Relaxed structures from a DFT study of interstitial H in WSe2 (P63/mmc); 2H polytype, at the measured lattice

They can include metastable forms, forms that only their symmetry keeps from distorting, and reference structures, such as a clean host or a free molecule. Many lattices were held, and may come from another functional. Learned potentials proposed many of the starting structures, and made any amorphous part.

A supercell with the defect (1 H, 80 Se and 40 W atoms, charge +1), relaxed in r2SCAN:
121
Lattice="6.564 -11.3692 0 3.282 0 12.96 -11.487 -8.5269 0" pbc="T T T"
Se -3.286 -18.951 1.571
Se -4.922 -16.109 1.563
Se -1.645 -16.108 1.57
Se -3.276 -13.264 1.568
Se -0.001 -13.268 1.568
Se 3.278 -13.267 1.569
Se -6.539 -13.249 1.554
Se -8.206 -10.419 1.563
Se -4.919 -10.416 1.568
Se -1.64 -10.421 1.57
Se 1.636 -10.429 1.569
Se 4.922 -10.428 1.568
Se -6.566 -7.581 1.57
Se -3.282 -7.577 1.57
Se -0.004 -7.581 1.563
Se 3.28 -7.61 1.554
Se -4.929 -4.739 1.569
Se -1.65 -4.737 1.568
Se 1.614 -4.723 1.554
Se -0.005 -1.892 1.568
W -4.93 -18 3.24
W -1.644 -18.003 3.24
W -6.55 -15.168 3.24
W -3.288 -15.159 3.24
W -0.003 -15.16 3.24
W -8.206 -12.3 3.24
W -4.91 -12.308 3.24
W -1.637 -12.317 3.239
W 1.638 -12.321 3.24
W 4.92 -12.318 3.24
W -9.848 -9.48 3.24
W -6.566 -9.478 3.24
W -3.279 -9.471 3.24
W 0.003 -9.472 3.24
W 3.28 -9.49 3.24
W -4.924 -6.632 3.239
W -1.638 -6.63 3.24
W 1.625 -6.64 3.24
H 3.282 -5.685 3.239
W -3.288 -3.791 3.239
W -0.015 -3.784 3.24
Se -3.285 -18.951 4.908
Se -4.921 -16.11 4.917
Se -1.644 -16.108 4.909
Se -3.275 -13.264 4.911
Se -0.001 -13.267 4.911
Se 3.279 -13.266 4.91
Se -6.538 -13.249 4.926
Se -8.206 -10.419 4.916
Se -4.919 -10.416 4.911
Se -1.639 -10.421 4.909
Se 1.637 -10.429 4.911
Se 4.923 -10.428 4.912
Se -6.565 -7.581 4.909
Se -3.282 -7.577 4.909
Se -0.003 -7.581 4.917
Se 3.281 -7.609 4.926
Se -4.928 -4.739 4.91
Se -1.65 -4.737 4.911
Se 1.615 -4.723 4.926
Se -0.005 -1.892 4.912
Se -1.637 -18.001 8.051
Se -3.278 -15.159 8.052
Se 0.004 -15.16 8.051
Se 3.285 -15.16 8.052
Se -4.919 -12.316 8.052
Se -1.637 -12.317 8.051
Se 1.645 -12.317 8.052
Se 4.926 -12.318 8.052
Se -6.56 -9.474 8.052
Se -3.279 -9.474 8.051
Se 0.003 -9.475 8.052
Se 3.285 -9.476 8.052
Se 6.568 -9.475 8.052
Se -4.92 -6.632 8.051
Se -1.638 -6.633 8.052
Se 1.644 -6.633 8.052
Se 4.926 -6.632 8.052
Se 0.002 -3.79 8.052
Se 3.285 -3.79 8.052
Se 1.644 -0.947 8.052
W -1.637 -16.107 9.72
W 1.644 -16.107 9.72
W -3.278 -13.264 9.72
W 0.004 -13.265 9.72
W 3.285 -13.265 9.72
W -4.919 -10.422 9.72
W -1.638 -10.422 9.72
W 1.644 -10.423 9.72
W 4.926 -10.423 9.72
W 8.209 -10.422 9.72
W -6.56 -7.579 9.72
W -3.279 -7.58 9.72
W 0.003 -7.58 9.721
W 3.285 -7.58 9.72
W 6.567 -7.58 9.72
W -1.638 -4.738 9.721
W 1.644 -4.738 9.72
W 4.926 -4.737 9.72
W 0.003 -1.895 9.72
W 3.285 -1.895 9.72
Se -1.637 -18.002 11.389
Se -3.278 -15.159 11.388
Se 0.004 -15.159 11.389
Se 3.286 -15.159 11.389
Se -4.919 -12.317 11.388
Se -1.636 -12.316 11.388
Se 1.645 -12.317 11.389
Se 4.927 -12.317 11.389
Se -6.56 -9.474 11.388
Se -3.278 -9.474 11.389
Se 0.004 -9.474 11.389
Se 3.286 -9.475 11.389
Se 6.568 -9.476 11.388
Se -4.919 -6.632 11.389
Se -1.637 -6.632 11.389
Se 1.645 -6.632 11.389
Se 4.927 -6.633 11.388
Se 0.004 -3.79 11.389
Se 3.285 -3.79 11.388
Se 1.645 -0.948 11.389
